Relaxed structures: R32 Ni3Se2(01-12) on P4/mmm MnPt(001)

2 cells of Ni3Se2(01-12) on 3 of MnPt(001), with [01-1-1] along [110]; the film is strained by +0.6% and −4.6% in the plane and +2.3% along its normal. The learned potential PET-MAD placed the film on the substrate, for up to three pairs of terminations. DFT then relaxed up to 6 Å on each side of the interface, with the rest of the substrate held and the rest of the film rigid, and the same atoms of each slab alone.

The interface (24 Mn, 24 Ni, 24 Pt and 16 Se atoms), relaxed in r2SCAN+rVV10:
88
Lattice="3.9959 0 0 0 11.9878 0 0 0 40.32" pbc="T T F"
Pt 1.998 0 7.234
Pt 0 1.998 7.234
Pt 1.998 3.996 7.234
Pt 0 5.994 7.234
Pt 1.998 7.992 7.234
Pt 0 9.99 7.234
Mn 0 0 9.059
Mn 1.998 1.998 9.059
Mn 0 3.996 9.059
Mn 1.998 5.994 9.059
Mn 0 7.992 9.059
Mn 1.998 9.99 9.059
Pt 1.998 0 10.883
Pt 0 1.998 10.883
Pt 1.998 3.996 10.883
Pt 0 5.994 10.883
Pt 1.998 7.992 10.883
Pt 0 9.99 10.883
Mn 0 0 12.708
Mn 1.998 1.998 12.708
Mn 0 3.996 12.708
Mn 1.998 5.994 12.708
Mn 0 7.992 12.708
Mn 1.998 9.99 12.708
Pt 1.998 0 14.532
Pt 0 1.998 14.532
Pt 1.998 3.996 14.532
Pt 0 5.994 14.532
Pt 1.998 7.992 14.532
Pt 0 9.99 14.532
Mn 1.971 1.993 16.349
Mn 3.979 -0.001 16.355
Mn 3.983 4 16.351
Mn 2.015 5.997 16.356
Mn 0.027 7.988 16.356
Mn 2.01 9.991 16.357
Pt 1.958 0.002 18.19
Pt 3.94 2.003 18.182
Pt 1.97 3.989 18.161
Pt 0.04 5.995 18.19
Pt 2.054 7.997 18.196
Pt 0.024 9.985 18.167
Mn 3.873 0.077 19.994
Mn 3.859 3.958 20.006
Mn 2.124 6.036 19.985
Mn 2.116 9.959 20.01
Mn 1.833 1.959 20.063
Mn 0.172 7.948 20.092
Se 1.716 4.003 21.646
Se 0.234 10.099 21.63
Ni 1.687 0.075 21.725
Ni 0.318 6.025 21.71
Ni 3.565 1.67 21.818
Ni 2.431 7.618 21.794
Ni 0.552 8.208 23.072
Ni 1.414 2.217 23.2
Se 1.095 0.037 24.041
Se 0.975 6.053 24.033
Se 2.607 8.916 24.142
Se 3.348 2.914 24.26
Ni 3.009 5.162 24.841
Ni 3.044 11.126 24.837
Ni 2.158 1.373 25.632
Ni 2.009 7.313 25.679
Ni 1.047 5.099 26.365
Ni 1.067 11.103 26.354
Se 0.999 2.87 27.083
Se 0.999 8.864 27.083
Se 3.062 5.867 27.216
Se 3.062 11.861 27.216
Ni 3.011 2.1 27.928
Ni 3.011 8.094 27.928
Ni 1.999 4.322 28.662
Ni 1.999 10.316 28.662
Ni 1.017 2.097 29.39
Ni 1.017 8.091 29.39
Se 0.874 5.855 30.047
Se 0.874 11.849 30.047
Se 3.043 2.881 30.271
Se 3.043 8.875 30.271
Ni 2.863 5.054 30.93
Ni 2.863 11.047 30.93
Ni 2.056 1.317 31.516
Ni 2.056 7.311 31.516
Ni 0.791 5.399 32.323
Ni 0.791 11.393 32.323
Se 2.793 5.942 33.227
Se 2.793 11.936 33.227

The strained slab of R32 Ni3Se2(01-12) alone (24 Ni and 16 Se atoms), relaxed in r2SCAN+rVV10:
40
Lattice="3.9959 0 0 0 11.9878 0 0 0 25.6" pbc="T T F"
Se 1.143 3.087 6.778
Se 1.143 9.081 6.778
Ni 3.141 2.479 7.626
Ni 3.141 8.473 7.626
Ni 1.951 4.433 8.444
Ni 1.951 10.427 8.444
Ni 1.092 2.192 9.029
Ni 1.092 8.186 9.029
Se 0.932 5.989 9.672
Se 0.932 11.983 9.672
Se 3.09 2.946 9.921
Se 3.09 8.94 9.921
Ni 2.965 5.196 10.567
Ni 2.965 11.19 10.567
Ni 1.981 1.419 11.286
Ni 1.981 7.413 11.286
Ni 0.98 5.209 12.015
Ni 0.98 11.203 12.015
Se 0.927 2.982 12.733
Se 0.927 8.975 12.733
Se 2.99 5.979 12.866
Se 2.99 11.973 12.866
Ni 2.939 2.212 13.578
Ni 2.939 8.206 13.578
Ni 1.928 4.434 14.312
Ni 1.928 10.428 14.312
Ni 0.945 2.208 15.04
Ni 0.945 8.202 15.04
Se 0.802 5.967 15.696
Se 0.802 11.961 15.696
Se 2.971 2.993 15.921
Se 2.971 8.987 15.921
Ni 2.791 5.165 16.58
Ni 2.791 11.159 16.58
Ni 1.985 1.429 17.166
Ni 1.985 7.422 17.166
Ni 0.72 5.511 17.973
Ni 0.72 11.505 17.973
Se 2.721 0.06 18.876
Se 2.721 6.054 18.876
